Relaxed surfaces of TiHf2O6 (Pbcn)

Miller indices refer to the conventional cell with roughly a = 14.5 Å, b = 5.6 Å, c = 5.1 Å. A slab's termination, or an adsorbate's site, needn't be the most stable one. Unless it was free, the lattice is the bulk crystal's, which may come from another functional.

A (010) slab (16 Hf, 48 O and 8 Ti atoms), relaxed in r2SCAN+U:
72
Lattice="5.1028 0 0 0 14.4369 0 0 0 25.0938" pbc="T T F"
O 2.73 1.11 7.647
O 5.074 3.585 7.555
O 2.705 6.167 7.556
O 4.949 8.27 7.556
O 2.58 10.852 7.555
O 4.925 13.327 7.647
Ti 1.276 7.218 8.139
Hf 1.312 2.383 8.392
Hf 1.239 12.054 8.392
Ti 3.827 0 8.638
Hf 3.943 4.909 8.587
Hf 3.711 9.528 8.587
O 0.485 5.979 9.205
O 2.067 8.458 9.205
O 2.405 3.766 9.259
O 0.146 10.671 9.259
O 0.131 1.129 9.36
O 2.421 13.307 9.36
O 2.721 1.163 10.292
O 4.97 3.691 10.263
O 2.684 10.746 10.263
O 4.934 13.274 10.292
O 3.094 5.969 10.392
O 4.561 8.468 10.392
Ti 1.276 0 10.816
Hf 1.422 4.864 10.912
Hf 1.129 9.573 10.912
Hf 3.97 2.33 11.407
Hf 3.684 12.107 11.407
Ti 3.827 7.218 11.567
O 0.52 1.223 11.995
O 2.361 3.481 12.039
O 0.301 6.14 12.016
O 2.25 8.297 12.016
O 0.191 10.956 12.039
O 2.031 13.214 11.995
O 3.072 1.223 13.099
O 4.912 3.481 13.054
O 2.853 6.14 13.077
O 4.802 8.297 13.077
O 2.742 10.956 13.054
O 4.583 13.214 13.099
Ti 1.276 7.218 13.526
Hf 1.418 2.33 13.687
Hf 1.133 12.107 13.687
Hf 3.974 4.864 14.182
Hf 3.681 9.573 14.182
Ti 3.827 0 14.277
O 0.542 5.969 14.702
O 2.009 8.468 14.702
O 0.169 1.163 14.801
O 2.419 3.691 14.831
O 0.132 10.746 14.831
O 2.382 13.274 14.801
O 2.682 1.129 15.733
O 4.972 13.307 15.733
O 4.957 3.766 15.835
O 2.698 10.671 15.835
O 3.036 5.979 15.889
O 4.618 8.458 15.889
Ti 1.276 0 16.456
Hf 1.392 4.909 16.506
Hf 1.16 9.528 16.506
Hf 3.864 2.383 16.701
Hf 3.791 12.054 16.701
Ti 3.827 7.218 16.955
O 0.178 1.11 17.446
O 2.373 13.327 17.446
O 2.523 3.585 17.539
O 0.154 6.167 17.538
O 2.398 8.27 17.538
O 0.029 10.852 17.539

A (311) slab (32 Hf, 96 O and 16 Ti atoms), relaxed in r2SCAN+U:
144
Lattice="7.578 0 0 2.7304 18.3443 0 0 0 26.6532" pbc="T T F"
O 2.277 10.908 7.519
O 6.32 4.595 7.771
O 3.541 13.373 7.883
O 4.026 0.737 7.965
O 6.8 9.958 8
O 3.379 3.781 8.078
O 7.336 7.139 8.088
O 5.748 16.361 8.093
O 2.919 16.198 8.188
O 8.061 13.144 8.431
Hf 3.873 11.521 8.53
O 4.571 6.912 8.573
Ti 6.112 8.358 8.597
O 1.15 0.592 8.686
Hf 8.323 11.061 8.709
Hf 2.699 2.068 8.776
O 0.844 3.204 8.839
Hf 7.877 5.304 8.76
O 4.255 9.381 8.834
Hf 9.699 14.432 8.778
Ti 7.19 17.539 8.824
Hf 4.77 4.86 8.932
O 7.986 15.701 8.875
Hf 6.381 14.432 9.065
Ti 4.212 16.98 9.072
Hf 7.029 1.772 9.262
Ti 3.077 7.98 9.29
O 5.604 12.482 9.441
O 2.094 6.241 9.528
O 1.548 9.1 9.569
O 8.794 18.341 9.663
O 5.401 2.892 9.807
O 2.549 11.791 9.961
O 4.689 15.174 9.979
O 5.993 17.764 10.191
O 6.633 5.417 10.274
O 6.411 8.486 10.433
O 2.853 2.265 10.751
O 7.626 10.99 10.756
O 2.215 14.462 10.79
O 3.948 4.841 10.976
O 7.038 14.086 11.012
O 3.405 17.04 10.953
O 3.445 7.767 11.084
O 7.545 1.638 11.165
Hf 8.255 9.074 11.425
Hf 6.179 12.216 11.447
Ti 2.544 5.932 11.472
O 4.681 10.772 11.527
Hf 4.672 2.928 11.732
O 1.229 4.569 11.683
Ti 3.945 15.204 11.711
Hf 9.454 18.078 11.712
O 8.01 16.639 11.833
O 8.382 7.055 11.884
Hf 5.033 8.834 11.913
O 4.371 13.364 11.94
Hf 2.886 11.96 11.951
O 4.947 0.942 12.096
Ti 7.062 5.675 12.101
Ti 8.452 14.832 12.147
Hf 1.465 2.631 12.244
Hf 6.207 17.839 12.192
O 2.136 10.06 12.428
O 6.209 3.907 12.597
O 5.654 6.796 12.599
O 5.342 16.019 12.671
O 8.864 12.91 12.768
O 1.948 0.636 12.86
O 6.778 9.366 12.911
O 2.539 15.424 13.097
O 3.231 3.143 13.264
O 2.936 6.167 13.389
O 6.358 12.23 13.556
O 9.697 18.289 13.742
O 4.218 8.674 13.794
O 7.611 14.744 13.885
O 3.555 11.635 13.982
O 0.512 2.514 14.054
O 7.535 5.403 14.056
O 6.761 17.594 14.225
Hf 4.702 6.679 14.409
Hf 2.69 9.815 14.462
Ti 8.023 12.823 14.506
Ti 6.683 3.635 14.552
O 8.798 8.368 14.557
Hf 1.134 0.476 14.74
O 4.526 14.291 14.713
Hf 6.011 15.694 14.703
O 5.362 2.255 14.769
O 8.465 11.015 14.82
Hf 1.494 6.382 14.921
Hf 7.021 9.577 14.941
Ti 4.952 12.45 14.943
O 4.937 4.741 14.971
O 4.216 16.882 15.126
Hf 5.49 0.236 15.228
Ti 3.622 3.378 15.181
Hf 2.718 15.438 15.206
O 6.2 7.671 15.488
O 2.722 1.543 15.569
O 9.437 13.568 15.641
O 2.219 4.469 15.678
O 5.492 10.614 15.7
O 3.313 7.045 15.902
O 6.682 13.192 15.863
O 8.849 16.664 15.897
O 7.333 0.824 16.221
O 7.112 3.893 16.38
O 2.904 9.89 16.462
O 4.208 12.481 16.674
O 6.349 15.863 16.692
O 8.344 6.418 16.846
O 7.681 9.313 16.99
O 4.618 0.21 17.084
O 4.073 3.069 17.125
O 3.293 15.172 17.212
Ti 3.09 1.33 17.363
Hf 6.716 7.538 17.391
Ti 4.685 10.675 17.581
Hf 2.516 13.222 17.588
Hf 1.396 4.45 17.721
O 5.322 6.106 17.814
Ti 1.707 10.115 17.829
O 8.489 11.953 17.778
O 4.643 18.273 17.819
Hf 5.868 4.005 17.893
Hf 3.468 7.242 17.877
Hf 6.776 13.223 17.875
Hf 8.152 16.593 17.944
O 5.016 8.718 17.967
Ti 7.632 0.952 18.056
O 1.596 2.398 18.08
Hf 5.024 16.133 18.123
O 8.414 14.51 18.222
O 5.978 11.456 18.466
O 6.408 2.171 18.566
O 2.788 5.529 18.575
O 3.149 11.293 18.56
O 2.14 8.573 18.688
O 9.675 17.696 18.654
O 5.356 14.281 18.77
O 7.424 4.714 18.882
O 6.62 16.747 19.134

A (110) slab (16 Hf, 48 O and 8 Ti atoms), relaxed in r2SCAN+U:
72
Lattice="5.1028 0 0 0 15.4859 0 0 0 25.1416" pbc="T T F"
O 0.006 6.904 7.505
O 2.546 14.646 7.505
O 2.681 5.06 8.222
O 4.974 12.803 8.222
O 2.175 2.039 8.278
O 0.376 9.782 8.278
Hf 3.549 0.686 8.353
Hf 4.105 8.429 8.353
Ti 1.318 6.207 8.561
Ti 1.234 13.95 8.561
O 0.329 0.03 8.921
O 2.222 7.773 8.921
O 4.634 2.504 9.081
O 3.02 10.247 9.081
Hf 3.708 4.192 9.701
Hf 3.946 11.935 9.701
O 0.371 5.275 9.839
O 2.181 13.018 9.839
Hf 1.168 1.746 9.973
Hf 1.384 9.489 9.973
O 2.885 0.321 10.163
O 4.77 8.064 10.163
O 2.197 3.311 10.761
O 0.355 11.054 10.761
O 2.952 5.829 10.992
O 4.702 13.572 10.992
O 0.313 0.788 11.657
O 4.735 3.637 11.681
O 2.239 8.531 11.657
O 2.919 11.38 11.681
Hf 1.256 4.876 11.85
Ti 3.794 7.347 11.765
Hf 1.295 12.618 11.85
Ti 3.86 15.089 11.765
O 0.308 6.554 12.421
O 2.244 14.297 12.421
O 2.859 1.189 12.72
O 4.795 8.932 12.72
Hf 3.807 2.867 13.292
Hf 3.847 10.61 13.292
Ti 1.243 0.396 13.376
Ti 1.309 8.139 13.376
O 2.184 4.106 13.46
O 2.864 6.955 13.484
O 0.368 11.849 13.46
O 4.79 14.698 13.484
O 0.401 1.914 14.15
O 2.151 9.657 14.15
O 4.748 4.432 14.381
O 2.906 12.175 14.381
O 0.333 7.422 14.979
O 2.218 15.164 14.979
Hf 3.719 5.997 15.168
Hf 3.935 13.74 15.168
O 2.922 2.468 15.302
O 4.732 10.211 15.302
Hf 1.157 3.551 15.44
Hf 1.395 11.294 15.44
O 2.083 5.239 16.061
O 0.469 12.981 16.061
O 2.881 7.712 16.22
O 4.774 15.455 16.22
Ti 3.869 1.536 16.581
Ti 3.785 9.279 16.581
Hf 0.998 7.057 16.788
Hf 1.554 14.8 16.788
O 0.129 2.683 16.92
O 4.727 5.704 16.864
O 2.422 10.426 16.92
O 2.927 13.447 16.864
O 2.557 0.839 17.636
O 5.097 8.582 17.636

A (210) slab (24 Hf, 72 O and 12 Ti atoms), relaxed in r2SCAN+U:
108
Lattice="5.1028 0 0 0 18.2749 0 0 0 28.1317" pbc="T T F"
O 0.41 3.27 7.456
O 2.688 8.902 7.712
O 4.995 0.06 7.777
O 2.114 11.796 7.762
O 1.582 6.267 7.945
Hf 1.066 1.528 8.225
Hf 3.559 10.548 8.163
Ti 1.372 4.54 8.351
O 2.725 3.283 8.611
O 4.563 12.644 8.621
O 0.023 15.607 8.78
Hf 1.304 8.055 8.872
O 0.312 9.95 8.868
Ti 3.874 14.268 9.198
O 2.501 0.607 9.29
O 2.769 16.022 9.334
O 4.586 7.193 9.434
Hf 4.122 17.567 9.406
Hf 1.155 11.86 9.493
O 2.127 13.691 9.835
O 0.051 1.543 9.963
O 0.493 4.406 9.97
O 2.845 10.653 10.021
Hf 3.893 3.276 10.273
Ti 1.273 15.462 10.316
O 0.624 17.24 10.645
O 2.16 7.847 10.658
O 3.041 5.105 10.814
O 4.713 14.3 10.828
Ti 3.876 6.919 10.998
Hf 1.573 0.731 11.34
O 2.32 2.61 11.371
O 0.315 11.491 11.442
O 3.248 17.911 11.557
O 4.712 8.6 11.723
Hf 3.765 10.365 11.829
Hf 1.383 4.563 11.937
O 0.306 6.236 12.064
O 1.977 15.203 12.118
O 4.853 3.293 12.21
O 2.832 12.225 12.395
Ti 1.287 7.982 12.587
Hf 3.65 14.035 12.552
O 2.006 9.707 12.78
O 0.358 0.478 12.966
O 2.83 6.899 12.962
O 4.544 15.961 13.152
Ti 3.854 17.681 13.327
Hf 1.167 11.624 13.459
O 0.256 13.462 13.567
O 2.318 4.117 13.684
O 2.861 1.176 13.797
O 4.567 10.526 13.816
Hf 3.958 2.918 13.99
Hf 1.145 15.357 14.142
O 0.536 7.749 14.315
O 2.241 17.099 14.335
O 2.785 14.158 14.448
O 4.847 4.812 14.565
Hf 3.936 6.651 14.672
Ti 1.249 0.594 14.804
O 0.559 2.313 14.98
O 2.273 11.376 15.17
O 4.745 17.797 15.166
O 3.097 8.568 15.352
Ti 3.816 10.293 15.545
Hf 1.453 4.24 15.58
O 2.271 6.05 15.736
O 0.249 14.982 15.921
O 3.126 3.072 16.014
O 4.797 12.038 16.068
Hf 3.72 13.712 16.194
Hf 1.338 7.91 16.303
O 0.39 9.675 16.408
O 1.855 0.364 16.575
O 4.788 6.784 16.689
O 2.783 15.665 16.761
Hf 3.53 17.544 16.792
Ti 1.227 11.356 17.134
O 0.39 3.975 17.303
O 2.062 13.17 17.318
O 4.479 1.035 17.486
O 2.943 10.428 17.474
Ti 3.83 2.813 17.816
Hf 1.21 14.999 17.859
O 2.258 7.622 18.11
O 4.61 13.869 18.162
O 5.051 16.731 18.168
O 2.976 4.584 18.297
Hf 3.948 6.415 18.639
Hf 0.98 0.708 18.726
O 0.517 11.082 18.698
O 2.333 2.253 18.798
O 2.602 17.668 18.841
Ti 1.229 4.007 18.933
O 4.791 8.325 19.264
Hf 3.799 10.219 19.259
O 5.08 2.668 19.352
O 0.54 5.631 19.511
O 2.378 14.992 19.521
Ti 3.731 13.735 19.78
Hf 4.037 16.747 19.906
Hf 1.544 7.726 19.969
O 3.521 12.008 20.187
O 2.989 6.479 20.369
O 2.415 9.373 20.42
O 0.107 18.215 20.355
O 4.693 15.005 20.676

A (310) slab (24 Hf, 72 O and 12 Ti atoms), relaxed in r2SCAN+U:
108
Lattice="5.1028 0 0 0 22.1564 0 0 0 25.0955" pbc="T T F"
O 1.047 1.219 7.139
O 1.513 4.719 7.095
O 0.944 8.47 7.107
O 1.504 12.297 7.139
O 1.038 15.797 7.095
O 1.607 19.548 7.107
Ti 1.509 2.948 7.741
Hf 1.348 10.358 7.748
Ti 1.042 14.027 7.741
Hf 1.204 21.436 7.748
Hf 1.127 6.587 7.788
Hf 1.425 17.665 7.788
O 3.176 2.533 8.191
O 3.117 9.848 8.247
O 4.478 13.611 8.191
O 4.537 20.926 8.247
O 4.46 6.121 8.394
O 3.194 17.199 8.394
O 0.659 3.24 9.395
O 1.893 14.318 9.395
O 2.101 6.927 9.483
O 0.435 10.633 9.491
O 0.45 18.005 9.483
O 2.116 21.711 9.491
Hf 3.963 2.416 10
Hf 3.692 13.494 10
Ti 3.819 6.126 10.1
Hf 3.769 9.719 10.108
Ti 3.835 17.204 10.1
Hf 3.885 20.797 10.108
O 4.761 0.575 10.312
O 3.121 4.373 10.296
O 2.893 11.654 10.312
O 4.533 15.451 10.296
O 4.71 7.945 10.358
O 2.944 19.023 10.358
O 2.283 1.965 11.147
O 0.333 5.659 11.114
O 2.03 9.224 11.148
O 0.268 13.043 11.147
O 2.218 16.738 11.114
O 0.522 20.303 11.148
Ti 1.241 7.524 11.327
Ti 1.31 18.603 11.327
Hf 1.329 0.214 11.447
Hf 1.414 3.961 11.367
Hf 1.223 11.293 11.447
Hf 1.137 15.04 11.367
O 4.856 2.879 11.917
O 2.858 6.582 11.899
O 2.798 13.957 11.917
O 4.796 17.66 11.899
O 4.607 10.294 12.036
O 3.047 21.372 12.036
O 0.495 7.612 13.06
O 2.056 18.691 13.06
O 0.307 0.247 13.197
O 2.305 3.949 13.179
O 2.245 11.325 13.197
O 0.246 15.027 13.179
Hf 3.88 6.614 13.649
Hf 3.774 17.692 13.649
Hf 3.966 2.867 13.729
Hf 3.689 13.945 13.729
Ti 3.861 10.382 13.768
Ti 3.793 21.46 13.768
O 4.835 4.863 13.948
O 3.073 8.682 13.948
O 2.82 15.941 13.948
O 4.581 19.76 13.948
O 2.884 1.169 13.981
O 4.77 12.247 13.981
O 0.393 9.961 14.738
O 2.158 21.04 14.738
O 0.57 2.456 14.8
O 2.209 6.253 14.783
O 1.982 13.534 14.8
O 0.342 17.331 14.783
Ti 1.268 0.703 14.995
Hf 1.334 8.188 14.988
Ti 1.284 11.781 14.995
Hf 1.218 19.266 14.988
Hf 1.411 4.413 15.095
Hf 1.14 15.491 15.095
O 4.668 7.273 15.605
O 3.002 10.979 15.613
O 2.986 18.352 15.605
O 4.653 22.058 15.613
O 3.21 3.588 15.7
O 4.444 14.667 15.7
O 1.909 0.707 16.701
O 0.643 11.786 16.701
O 1.986 8.058 16.849
O 0.566 19.137 16.849
O 0.625 4.295 16.904
O 1.927 15.373 16.904
Hf 3.678 0.242 17.308
Hf 3.755 7.549 17.348
Hf 3.976 11.32 17.308
Hf 3.899 18.627 17.348
Ti 4.061 3.88 17.354
Ti 3.593 14.958 17.354
O 4.064 2.11 18.001
O 3.599 5.609 17.956
O 4.159 9.437 17.988
O 3.59 13.188 18.001
O 4.056 16.687 17.956
O 3.496 20.515 17.988
